Relaxed structures from a DFT study of Zn at the Σ5 (001) twist grain boundary in fcc Cu

They can include metastable forms and reference structures, such as a clean host or a free molecule. Learned potentials proposed many of the starting structures, and made any amorphous part.

A periodic cell (Cu149Zn), relaxed in r2SCAN with the first 20 atoms held:
150
Lattice="5.6536 5.6536 0 -5.6536 5.6536 0 -2.8221 -0.5261 27.4167" pbc="T T T"
Cu 0.778 2.521 0.184
Cu -0.217 4.824 0.183
Cu -3.695 6.005 0.18
Cu 1.959 6.004 0.18
Cu -1.391 6.999 0.187
Cu 4.263 6.999 0.187
Cu 0.778 8.175 0.184
Cu -0.217 10.479 0.183
Cu -1.39 2.632 25.441
Cu -3.695 3.625 25.447
Cu -5.87 4.803 25.442
Cu -0.216 4.804 25.442
Cu -4.876 7.107 25.445
Cu 0.778 7.106 25.445
Cu -1.39 8.286 25.441
Cu -3.695 9.279 25.447
Cu -2.543 0.307 25.665
Cu -2.543 5.96 25.665
Cu -5.37 3.142 27.379
Cu 0.284 3.142 27.379
Cu -0.875 3.118 1.921
Cu -4.216 4.23 1.919
Cu 1.437 4.229 1.919
Cu -1.99 5.346 1.92
Cu 3.664 5.346 1.919
Cu -3.101 7.655 1.921
Cu 2.552 7.655 1.921
Cu -0.875 8.772 1.921
Cu 0.283 0.847 1.983
Cu 0.283 6.5 1.983
Cu -1.422 1.413 3.723
Cu 0.847 2.552 3.724
Cu -2.546 3.675 3.733
Cu 3.108 3.675 3.734
Cu -0.285 4.797 3.722
Cu -3.668 5.935 3.724
Cu 1.985 5.935 3.724
Cu -1.422 7.067 3.724
Cu 0.847 8.206 3.723
Cu -0.285 10.451 3.722
Cu 0.279 0.847 5.506
Cu -0.849 3.11 5.516
Cu -4.243 4.244 5.516
Cu 1.41 4.243 5.517
Cu -1.978 5.37 5.517
Cu 3.675 5.37 5.516
Cu 0.279 6.501 5.506
Cu -3.113 7.633 5.516
Cu 2.541 7.633 5.515
Cu -0.849 8.764 5.517
Cu -1.416 1.412 7.3
Cu 0.844 2.545 7.301
Cu -2.545 3.676 7.302
Cu -0.284 4.808 7.312
Cu -3.679 5.939 7.301
Cu 1.974 5.939 7.3
Cu -1.415 7.067 7.301
Cu 0.845 8.2 7.3
Cu -2.546 9.33 7.304
Cu -0.284 10.461 7.312
Cu -0.854 3.102 9.093
Cu -4.235 4.24 9.093
Cu 1.415 4.242 9.094
Cu -1.988 5.374 9.094
Cu 3.662 5.376 9.093
Cu -5.375 6.51 9.095
Cu 0.282 6.513 9.094
Cu -3.113 7.634 9.085
Cu 2.541 7.634 9.084
Cu -0.851 8.759 9.094
Cu -5.941 4.809 10.836
Cu -0.288 4.809 10.836
Cu -1.445 1.423 10.901
Cu 0.86 2.538 10.893
Cu -2.553 3.651 10.899
Cu -3.669 5.955 10.893
Cu 1.981 5.967 10.9
Cu -1.433 7.08 10.895
Cu 0.873 8.195 10.899
Cu -2.557 9.316 10.893
Cu -0.779 3.125 12.643
Cu -4.257 4.316 12.64
Cu 1.375 4.33 12.643
Cu -1.952 5.287 12.648
Cu 3.68 5.301 12.646
Cu -5.462 6.473 12.646
Cu 0.208 6.494 12.644
Cu -0.763 8.8 12.646
Cu -3.113 1.987 12.866
Zn -3.112 7.64 12.864
Cu -5.939 4.821 14.588
Cu -0.285 4.822 14.587
Cu -1.439 2.499 14.808
Cu -3.61 3.673 14.805
Cu 2.04 3.682 14.813
Cu -2.606 5.971 14.814
Cu 3.044 5.979 14.806
Cu -4.795 7.149 14.811
Cu 0.867 7.153 14.803
Cu -1.432 8.157 14.816
Cu -0.842 0.845 16.544
Cu 0.271 3.154 16.544
Cu -1.957 4.267 16.544
Cu -4.268 5.38 16.543
Cu 1.388 5.384 16.542
Cu -0.838 6.496 16.544
Cu 0.274 8.806 16.543
Cu -1.955 9.925 16.545
Cu -3.113 1.998 16.603
Cu -3.113 7.652 16.605
Cu -1.407 2.565 18.341
Cu -3.678 3.701 18.342
Cu 1.976 3.702 18.341
Cu -2.545 5.948 18.339
Cu 3.109 5.949 18.34
Cu -4.816 7.087 18.341
Cu 0.838 7.087 18.342
Cu -1.406 8.219 18.34
Cu -5.937 4.825 18.351
Cu -0.283 4.825 18.351
Cu -0.85 0.869 20.128
Cu -3.112 1.998 20.118
Cu -5.371 3.129 20.137
Cu 0.283 3.13 20.137
Cu -1.978 4.259 20.127
Cu -4.241 5.391 20.127
Cu 1.413 5.391 20.128
Cu -0.85 6.523 20.128
Cu -3.112 7.652 20.116
Cu -1.978 9.912 20.127
Cu -2.546 0.303 21.904
Cu -1.422 2.563 21.914
Cu -3.666 3.694 21.913
Cu -5.937 4.833 21.915
Cu -0.283 4.833 21.915
Cu -2.546 5.957 21.903
Cu -4.804 7.08 21.913
Cu 0.849 7.08 21.913
Cu -1.423 8.216 21.914
Cu -3.666 9.348 21.913
Cu -5.37 3.129 23.649
Cu 0.284 3.129 23.649
Cu -3.101 1.974 23.712
Cu -1.989 4.285 23.711
Cu -4.215 5.4 23.713
Cu 1.439 5.4 23.713
Cu -6.526 6.512 23.71
Cu -0.873 6.512 23.71
Cu -3.101 7.627 23.712
Cu -1.989 9.938 23.711

A periodic cell (Cu149Zn), relaxed in r2SCAN with the first 20 atoms held:
150
Lattice="5.6536 5.6536 0 -5.6536 5.6536 0 -2.8221 -0.5261 27.4167" pbc="T T T"
Cu 0.778 2.521 0.184
Cu -0.217 4.824 0.183
Cu -3.695 6.005 0.18
Cu 1.959 6.004 0.18
Cu -1.391 6.999 0.187
Cu 4.263 6.999 0.187
Cu 0.778 8.175 0.184
Cu -0.217 10.479 0.183
Cu -1.39 2.632 25.441
Cu -3.695 3.625 25.447
Cu -5.87 4.803 25.442
Cu -0.216 4.804 25.442
Cu -4.876 7.107 25.445
Cu 0.778 7.106 25.445
Cu -1.39 8.286 25.441
Cu -3.695 9.279 25.447
Cu -2.543 0.307 25.665
Cu -2.543 5.96 25.665
Cu -5.37 3.142 27.379
Cu 0.284 3.142 27.379
Cu -0.875 3.118 1.921
Cu -4.217 4.23 1.918
Cu 1.437 4.229 1.919
Cu -1.99 5.346 1.919
Cu 3.664 5.346 1.919
Cu -3.102 7.656 1.921
Cu 2.552 7.655 1.921
Cu -0.875 8.772 1.921
Cu 0.283 0.847 1.983
Cu 0.283 6.501 1.983
Cu -1.422 1.414 3.723
Cu 0.846 2.553 3.723
Cu -2.546 3.675 3.733
Cu 3.107 3.675 3.733
Cu -0.285 4.798 3.722
Cu -3.669 5.935 3.723
Cu 1.985 5.935 3.723
Cu -1.422 7.067 3.723
Cu 0.846 8.206 3.723
Cu -0.285 10.451 3.722
Cu 0.279 0.848 5.505
Cu -0.85 3.111 5.516
Cu -4.244 4.244 5.516
Cu 1.41 4.244 5.516
Cu -1.979 5.37 5.516
Cu 3.675 5.37 5.516
Cu 0.279 6.502 5.506
Cu -3.114 7.634 5.514
Cu 2.54 7.634 5.514
Cu -0.85 8.764 5.516
Cu -1.416 1.413 7.3
Cu 0.844 2.547 7.3
Cu -2.546 3.677 7.302
Cu -0.285 4.809 7.312
Cu -3.681 5.94 7.3
Cu 1.973 5.94 7.3
Cu -1.416 7.066 7.3
Cu 0.844 8.2 7.3
Cu -2.546 9.33 7.302
Cu -0.285 10.462 7.31
Cu -0.853 3.104 9.094
Cu -4.238 4.243 9.093
Cu 1.417 4.243 9.093
Cu -1.992 5.375 9.093
Cu 3.663 5.376 9.092
Cu -5.374 6.513 9.093
Cu 0.279 6.513 9.095
Cu -3.114 7.635 9.083
Cu 2.54 7.635 9.083
Cu -0.853 8.758 9.093
Cu -5.943 4.81 10.834
Cu -0.289 4.81 10.833
Cu -1.442 1.425 10.897
Cu 0.869 2.537 10.895
Cu -2.56 3.654 10.894
Cu -3.673 5.964 10.896
Cu 1.985 5.965 10.896
Cu -1.444 7.082 10.896
Cu 0.867 8.194 10.896
Cu -2.556 9.309 10.895
Cu -0.79 3.13 12.629
Cu -4.27 4.311 12.635
Cu 1.392 4.307 12.627
Cu -1.972 5.312 12.632
Cu 3.69 5.307 12.64
Cu -5.443 6.485 12.639
Cu 0.215 6.492 12.631
Cu -0.786 8.791 12.637
Cu -3.113 1.987 12.856
Cu -3.114 7.641 12.857
Cu -5.938 4.822 14.579
Zn -0.285 4.822 14.585
Cu -1.448 2.477 14.799
Cu -3.603 3.685 14.798
Cu 2.065 3.662 14.796
Cu -2.628 5.99 14.799
Cu 3.039 5.968 14.801
Cu -4.795 7.157 14.797
Cu 0.879 7.173 14.795
Cu -1.427 8.147 14.802
Cu -0.842 0.84 16.54
Cu 0.273 3.144 16.546
Cu -1.964 4.269 16.548
Cu -4.268 5.385 16.539
Cu 1.397 5.381 16.546
Cu -0.838 6.507 16.548
Cu 0.277 8.811 16.539
Cu -1.952 9.919 16.541
Cu -3.111 1.999 16.602
Cu -3.111 7.652 16.603
Cu -1.407 2.564 18.341
Cu -3.679 3.702 18.342
Cu 1.977 3.699 18.341
Cu -2.545 5.95 18.34
Cu 3.112 5.947 18.34
Cu -4.815 7.084 18.342
Cu 0.841 7.088 18.341
Cu -1.404 8.221 18.342
Cu -5.936 4.824 18.351
Cu -0.282 4.824 18.35
Cu -0.85 0.869 20.129
Cu -3.111 1.998 20.117
Cu -5.37 3.129 20.138
Cu 0.284 3.129 20.137
Cu -1.978 4.259 20.127
Cu -4.24 5.39 20.129
Cu 1.414 5.39 20.127
Cu -0.849 6.523 20.127
Cu -3.111 7.652 20.118
Cu -1.977 9.912 20.128
Cu -2.546 0.303 21.904
Cu -1.422 2.563 21.914
Cu -3.666 3.694 21.914
Cu -5.936 4.833 21.915
Cu -0.283 4.833 21.914
Cu -2.545 5.957 21.904
Cu -4.804 7.08 21.914
Cu 0.85 7.08 21.913
Cu -1.422 8.216 21.915
Cu -3.666 9.348 21.914
Cu -5.37 3.129 23.649
Cu 0.284 3.129 23.649
Cu -3.101 1.974 23.712
Cu -1.989 4.285 23.711
Cu -4.215 5.4 23.713
Cu 1.439 5.4 23.713
Cu -6.526 6.512 23.71
Cu -0.873 6.512 23.71
Cu -3.1 7.627 23.712
Cu -1.989 9.938 23.711

A periodic cell (Cu149Zn), relaxed in r2SCAN with the first 20 atoms held:
150
Lattice="5.6536 5.6536 0 -5.6536 5.6536 0 -2.8221 -0.5261 27.4167" pbc="T T T"
Cu 0.778 2.521 0.184
Cu -0.217 4.824 0.183
Cu -3.695 6.005 0.18
Cu 1.959 6.004 0.18
Cu -1.391 6.999 0.187
Cu 4.263 6.999 0.187
Cu 0.778 8.175 0.184
Cu -0.217 10.479 0.183
Cu -1.39 2.632 25.441
Cu -3.695 3.625 25.447
Cu -5.87 4.803 25.442
Cu -0.216 4.804 25.442
Cu -4.876 7.107 25.445
Cu 0.778 7.106 25.445
Cu -1.39 8.286 25.441
Cu -3.695 9.279 25.447
Cu -2.543 0.307 25.665
Cu -2.543 5.96 25.665
Cu -5.37 3.142 27.379
Cu 0.284 3.142 27.379
Cu -0.876 3.116 1.921
Cu -4.217 4.227 1.919
Cu 1.436 4.227 1.919
Cu -1.991 5.343 1.919
Cu 3.663 5.343 1.919
Cu -3.103 7.653 1.922
Cu 2.551 7.653 1.921
Cu -0.876 8.769 1.921
Cu 0.282 0.844 1.983
Cu 0.282 6.498 1.983
Cu -1.424 1.408 3.723
Cu 0.845 2.547 3.723
Cu -2.548 3.67 3.733
Cu 3.106 3.67 3.733
Cu -0.287 4.792 3.722
Cu -3.671 5.93 3.724
Cu 1.983 5.93 3.723
Cu -1.424 7.062 3.723
Cu 0.845 8.201 3.723
Cu -0.287 10.446 3.721
Cu 0.276 0.84 5.506
Cu -0.852 3.102 5.516
Cu -4.246 4.236 5.516
Cu 1.408 4.236 5.516
Cu -1.981 5.362 5.516
Cu 3.672 5.362 5.516
Cu 0.277 6.494 5.505
Cu -3.116 7.626 5.514
Cu 2.538 7.626 5.514
Cu -0.852 8.756 5.516
Cu -1.42 1.402 7.3
Cu 0.84 2.535 7.302
Cu -2.549 3.666 7.302
Cu -0.288 4.797 7.31
Cu -3.684 5.929 7.301
Cu 1.97 5.929 7.299
Cu -1.419 7.056 7.299
Cu 0.841 8.19 7.3
Cu -2.55 9.32 7.302
Cu -0.288 10.451 7.312
Cu -0.857 3.09 9.093
Cu -4.24 4.23 9.094
Cu 1.412 4.23 9.093
Cu -1.992 5.363 9.091
Cu 3.657 5.362 9.093
Cu -5.379 6.498 9.096
Cu 0.277 6.499 9.093
Cu -3.116 7.622 9.084
Cu 2.535 7.622 9.082
Cu -0.856 8.743 9.093
Cu -5.951 4.791 10.832
Cu -0.295 4.796 10.834
Cu -1.454 1.409 10.898
Cu 0.863 2.522 10.891
Cu -2.561 3.64 10.894
Cu -3.668 5.947 10.895
Cu 1.976 5.95 10.9
Cu -1.442 7.066 10.899
Cu 0.865 8.176 10.896
Cu -2.563 9.294 10.895
Cu -0.791 3.113 12.633
Cu -4.271 4.293 12.628
Cu 1.371 4.291 12.625
Cu -1.966 5.283 12.643
Cu 3.672 5.283 12.649
Cu -5.449 6.458 12.614
Cu 0.207 6.472 12.643
Cu -0.784 8.777 12.636
Cu -3.098 7.63 12.845
Cu -3.117 1.981 12.86
Cu -5.949 4.81 14.577
Cu -0.273 4.827 14.579
Cu -1.458 2.533 14.812
Cu -3.619 3.689 14.802
Cu 2.084 3.713 14.789
Cu -2.59 5.977 14.805
Cu 3.057 6.006 14.805
Zn -4.792 7.18 14.772
Cu 0.871 7.162 14.796
Cu -1.429 8.15 14.804
Cu -0.842 0.861 16.546
Cu 0.278 3.177 16.539
Cu -1.958 4.282 16.547
Cu -4.264 5.385 16.544
Cu 1.399 5.395 16.537
Cu -0.83 6.503 16.543
Cu 0.274 8.812 16.541
Cu -1.946 9.936 16.545
Cu -3.115 2.012 16.606
Cu -3.102 7.666 16.599
Cu -2.542 0.306 18.342
Cu -1.403 2.578 18.34
Cu -3.677 3.709 18.346
Cu 1.982 3.712 18.339
Cu -2.542 5.958 18.338
Cu -4.811 7.098 18.34
Cu 0.841 7.094 18.343
Cu -1.402 8.227 18.341
Cu -5.933 4.834 18.351
Cu -0.277 4.836 18.352
Cu -0.848 0.878 20.127
Cu -3.109 2.005 20.119
Cu -5.369 3.136 20.139
Cu 0.287 3.137 20.136
Cu -1.976 4.267 20.127
Cu -4.239 5.398 20.127
Cu 1.416 5.397 20.128
Cu -0.848 6.53 20.129
Cu -3.109 7.659 20.117
Cu -1.975 9.92 20.127
Cu -2.544 0.308 21.905
Cu -1.42 2.568 21.914
Cu -3.665 3.699 21.914
Cu -5.935 4.838 21.915
Cu -0.281 4.838 21.916
Cu -2.545 5.962 21.904
Cu -4.803 7.085 21.913
Cu 0.851 7.085 21.914
Cu -1.421 8.221 21.915
Cu -3.664 9.353 21.914
Cu -5.369 3.132 23.649
Cu 0.285 3.132 23.649
Cu -3.1 1.977 23.712
Cu -1.988 4.287 23.711
Cu -4.214 5.403 23.713
Cu 1.44 5.402 23.713
Cu -6.525 6.515 23.71
Cu -0.872 6.514 23.71
Cu -3.1 7.63 23.712
Cu -1.988 9.941 23.712

A periodic cell (Cu149Zn), relaxed in r2SCAN with the first 20 atoms held:
150
Lattice="5.6536 5.6536 0 -5.6536 5.6536 0 -2.8221 -0.5261 27.4167" pbc="T T T"
Cu 0.778 2.521 0.184
Cu -0.217 4.824 0.183
Cu -3.695 6.005 0.18
Cu 1.959 6.004 0.18
Cu -1.391 6.999 0.187
Cu 4.263 6.999 0.187
Cu 0.778 8.175 0.184
Cu -0.217 10.479 0.183
Cu -1.39 2.632 25.441
Cu -3.695 3.625 25.447
Cu -5.87 4.803 25.442
Cu -0.216 4.804 25.442
Cu -4.876 7.107 25.445
Cu 0.778 7.106 25.445
Cu -1.39 8.286 25.441
Cu -3.695 9.279 25.447
Cu -2.543 0.307 25.665
Cu -2.543 5.96 25.665
Cu -5.37 3.142 27.379
Cu 0.284 3.142 27.379
Cu -0.877 3.117 1.921
Cu -4.219 4.228 1.919
Cu 1.434 4.228 1.919
Cu -1.992 5.345 1.919
Cu 3.661 5.345 1.919
Cu -3.104 7.654 1.922
Cu 2.549 7.654 1.921
Cu -0.877 8.771 1.92
Cu 0.281 0.846 1.983
Cu 0.281 6.499 1.983
Cu -1.427 1.411 3.723
Cu 0.841 2.55 3.724
Cu -2.551 3.673 3.733
Cu 3.103 3.673 3.733
Cu -0.29 4.795 3.722
Cu -3.674 5.933 3.724
Cu 1.98 5.933 3.724
Cu -1.427 7.065 3.723
Cu 0.842 8.204 3.723
Cu -0.29 10.449 3.722
Cu 0.271 0.845 5.507
Cu -0.858 3.106 5.517
Cu -4.251 4.241 5.516
Cu 1.403 4.24 5.516
Cu -1.986 5.367 5.517
Cu 3.667 5.367 5.517
Cu 0.272 6.498 5.506
Cu -3.121 7.631 5.516
Cu 2.533 7.63 5.514
Cu -0.857 8.761 5.516
Cu -1.427 1.407 7.302
Cu 0.833 2.542 7.302
Cu -2.556 3.672 7.304
Cu -0.294 4.804 7.31
Cu -3.69 5.936 7.301
Cu 1.964 5.934 7.3
Cu -1.425 7.063 7.3
Cu 0.835 8.196 7.3
Cu -2.556 9.326 7.303
Cu -0.294 10.457 7.312
Cu -0.868 3.098 9.095
Cu -4.249 4.237 9.095
Cu 1.403 4.237 9.092
Cu -2 5.373 9.089
Cu 3.65 5.367 9.096
Cu -5.388 6.506 9.097
Cu 0.27 6.508 9.093
Cu -3.125 7.63 9.084
Cu 2.527 7.627 9.083
Cu -0.862 8.752 9.093
Cu -5.958 4.798 10.841
Cu -0.305 4.81 10.832
Cu -1.469 1.419 10.902
Cu 0.849 2.537 10.894
Cu -2.572 3.654 10.893
Cu -3.676 5.959 10.895
Cu 1.968 5.951 10.903
Cu -1.451 7.077 10.899
Cu 0.86 8.181 10.896
Cu -2.573 9.296 10.895
Cu -0.822 3.154 12.633
Cu -4.27 4.288 12.635
Cu 1.355 4.295 12.635
Cu -1.981 5.315 12.643
Cu 0.201 6.478 12.645
Cu -0.785 8.777 12.642
Cu 3.648 5.263 12.656
Zn -5.472 6.487 12.673
Cu -3.121 1.973 12.866
Cu -3.105 7.65 12.869
Cu -5.932 4.807 14.598
Cu -0.282 4.825 14.583
Cu -1.418 2.504 14.813
Cu -3.59 3.675 14.801
Cu 2.064 3.693 14.796
Cu -2.595 5.981 14.813
Cu 3.06 5.992 14.815
Cu -4.764 7.161 14.828
Cu 0.875 7.157 14.798
Cu -1.43 8.152 14.81
Cu -0.827 0.849 16.548
Cu 0.287 3.165 16.542
Cu -1.945 4.272 16.545
Cu -4.253 5.379 16.543
Cu 1.398 5.389 16.538
Cu -0.827 6.5 16.543
Cu 0.284 8.806 16.541
Cu -1.946 9.928 16.545
Cu -3.102 2.004 16.604
Cu -3.097 7.661 16.606
Cu -2.536 0.299 18.34
Cu -1.396 2.57 18.34
Cu -3.669 3.703 18.343
Cu 1.986 3.707 18.341
Cu -5.927 4.827 18.35
Cu -2.535 5.952 18.339
Cu -4.804 7.091 18.339
Cu 0.848 7.09 18.342
Cu -1.396 8.222 18.341
Cu -0.273 4.829 18.351
Cu -0.842 0.872 20.126
Cu -3.104 2.001 20.118
Cu -5.363 3.132 20.138
Cu 0.291 3.132 20.137
Cu -1.971 4.261 20.127
Cu -4.234 5.394 20.126
Cu 1.42 5.394 20.128
Cu -0.843 6.525 20.128
Cu -3.104 7.655 20.117
Cu -1.97 9.915 20.127
Cu -2.54 0.305 21.903
Cu -1.417 2.564 21.913
Cu -3.661 3.696 21.913
Cu -5.931 4.835 21.915
Cu -0.278 4.835 21.915
Cu -2.541 5.959 21.903
Cu -4.8 7.082 21.913
Cu 0.854 7.082 21.914
Cu -1.418 8.218 21.914
Cu -3.661 9.35 21.913
Cu -5.367 3.13 23.649
Cu 0.287 3.13 23.649
Cu -3.098 1.975 23.712
Cu -1.987 4.285 23.711
Cu -4.212 5.401 23.713
Cu 1.442 5.401 23.713
Cu -6.524 6.513 23.709
Cu -0.871 6.513 23.71
Cu -3.098 7.628 23.712
Cu -1.987 9.939 23.711

A periodic cell (Cu149Zn), relaxed in r2SCAN with the first 20 atoms held:
150
Lattice="5.6536 5.6536 0 -5.6536 5.6536 0 -2.8221 -0.5261 27.4167" pbc="T T T"
Cu 0.778 2.521 0.184
Cu -0.217 4.824 0.183
Cu -3.695 6.005 0.18
Cu 1.959 6.004 0.18
Cu -1.391 6.999 0.187
Cu 4.263 6.999 0.187
Cu 0.778 8.175 0.184
Cu -0.217 10.479 0.183
Cu -1.39 2.632 25.441
Cu -3.695 3.625 25.447
Cu -5.87 4.803 25.442
Cu -0.216 4.804 25.442
Cu -4.876 7.107 25.445
Cu 0.778 7.106 25.445
Cu -1.39 8.286 25.441
Cu -3.695 9.279 25.447
Cu -2.543 0.307 25.665
Cu -2.543 5.96 25.665
Cu -5.37 3.142 27.379
Cu 0.284 3.142 27.379
Cu -0.874 3.116 1.921
Cu -4.216 4.227 1.918
Cu 1.438 4.227 1.919
Cu -1.989 5.343 1.92
Cu 3.665 5.343 1.919
Cu -3.101 7.653 1.922
Cu 2.553 7.652 1.922
Cu -0.874 8.769 1.921
Cu 0.284 0.844 1.983
Cu 0.284 6.498 1.983
Cu -1.421 1.408 3.724
Cu 0.848 2.547 3.724
Cu -2.544 3.669 3.733
Cu 3.11 3.67 3.733
Cu -0.283 4.792 3.722
Cu -3.667 5.93 3.724
Cu 1.987 5.929 3.724
Cu -1.42 7.062 3.724
Cu 0.849 8.201 3.723
Cu -0.283 10.446 3.722
Cu 0.281 0.84 5.506
Cu -0.847 3.102 5.517
Cu -4.241 4.236 5.516
Cu 1.413 4.236 5.517
Cu -1.976 5.362 5.517
Cu 3.677 5.362 5.517
Cu 0.282 6.494 5.505
Cu -3.11 7.626 5.515
Cu 2.543 7.625 5.516
Cu -0.846 8.756 5.517
Cu -1.413 1.401 7.301
Cu 0.847 2.535 7.302
Cu -2.543 3.667 7.302
Cu -0.281 4.798 7.31
Cu -3.677 5.93 7.299
Cu 1.977 5.928 7.302
Cu -1.411 7.056 7.3
Cu 0.848 8.19 7.301
Cu -2.541 9.319 7.304
Cu -0.28 10.452 7.312
Cu -0.851 3.092 9.09
Cu -4.232 4.231 9.093
Cu 1.421 4.226 9.095
Cu -1.986 5.364 9.092
Cu 3.669 5.36 9.095
Cu -5.369 6.499 9.096
Cu 0.283 6.498 9.093
Cu -3.106 7.621 9.083
Cu 2.544 7.621 9.084
Cu -0.845 8.744 9.097
Cu -5.931 4.792 10.841
Cu -0.291 4.792 10.833
Cu -1.438 1.419 10.896
Cu 0.868 2.522 10.893
Cu -2.555 3.645 10.897
Cu 1.983 5.944 10.895
Cu -3.659 5.954 10.898
Cu -1.43 7.065 10.904
Cu 0.88 8.175 10.895
Cu -2.551 9.281 10.899
Cu -0.794 3.117 12.64
Cu -4.257 4.309 12.639
Cu 1.366 4.272 12.631
Cu -1.958 5.295 12.647
Cu -5.42 6.481 12.639
Cu 0.226 6.454 12.639
Zn 3.685 5.275 12.675
Cu -0.742 8.748 12.653
Cu -3.122 1.994 12.869
Cu -3.1 7.632 12.866
Cu -5.925 4.829 14.598
Cu -0.288 4.825 14.583
Cu -1.441 2.515 14.815
Cu -3.609 3.683 14.806
Cu 2.04 3.695 14.809
Cu -2.614 5.986 14.802
Cu 3.038 6.002 14.831
Cu -4.788 7.174 14.799
Cu 0.849 7.173 14.794
Cu -1.452 8.168 14.817
Cu -0.837 0.858 16.544
Cu 0.27 3.165 16.544
Cu -1.959 4.282 16.544
Cu -4.266 5.393 16.539
Cu 1.376 5.396 16.542
Cu -0.846 6.508 16.54
Cu 0.268 8.817 16.543
Cu -1.961 9.935 16.548
Cu -3.121 2.014 16.606
Cu -3.118 7.662 16.604
Cu -1.409 2.575 18.34
Cu -3.681 3.712 18.342
Cu 1.972 3.712 18.341
Cu -5.938 4.835 18.35
Cu -2.548 5.958 18.34
Cu 3.105 5.96 18.337
Cu -4.817 7.096 18.342
Cu 0.833 7.097 18.341
Cu -1.41 8.228 18.341
Cu -0.287 4.835 18.351
Cu -0.853 0.877 20.127
Cu -3.114 2.006 20.117
Cu -5.373 3.137 20.137
Cu 0.281 3.137 20.137
Cu -1.98 4.266 20.127
Cu -4.243 5.398 20.128
Cu 1.41 5.398 20.127
Cu -0.853 6.53 20.129
Cu -3.114 7.66 20.118
Cu -1.98 9.921 20.125
Cu -2.547 0.308 21.903
Cu -1.424 2.567 21.914
Cu -3.668 3.699 21.914
Cu -5.939 4.838 21.915
Cu -0.285 4.838 21.915
Cu -2.548 5.962 21.904
Cu -4.807 7.085 21.913
Cu 0.847 7.085 21.913
Cu -1.424 8.222 21.914
Cu -3.668 9.353 21.913
Cu -5.37 3.132 23.649
Cu 0.283 3.132 23.649
Cu -3.102 1.976 23.712
Cu -1.99 4.287 23.711
Cu -4.216 5.403 23.713
Cu 1.438 5.403 23.712
Cu -6.527 6.515 23.71
Cu -0.874 6.515 23.71
Cu -3.102 7.63 23.711
Cu -1.99 9.941 23.711
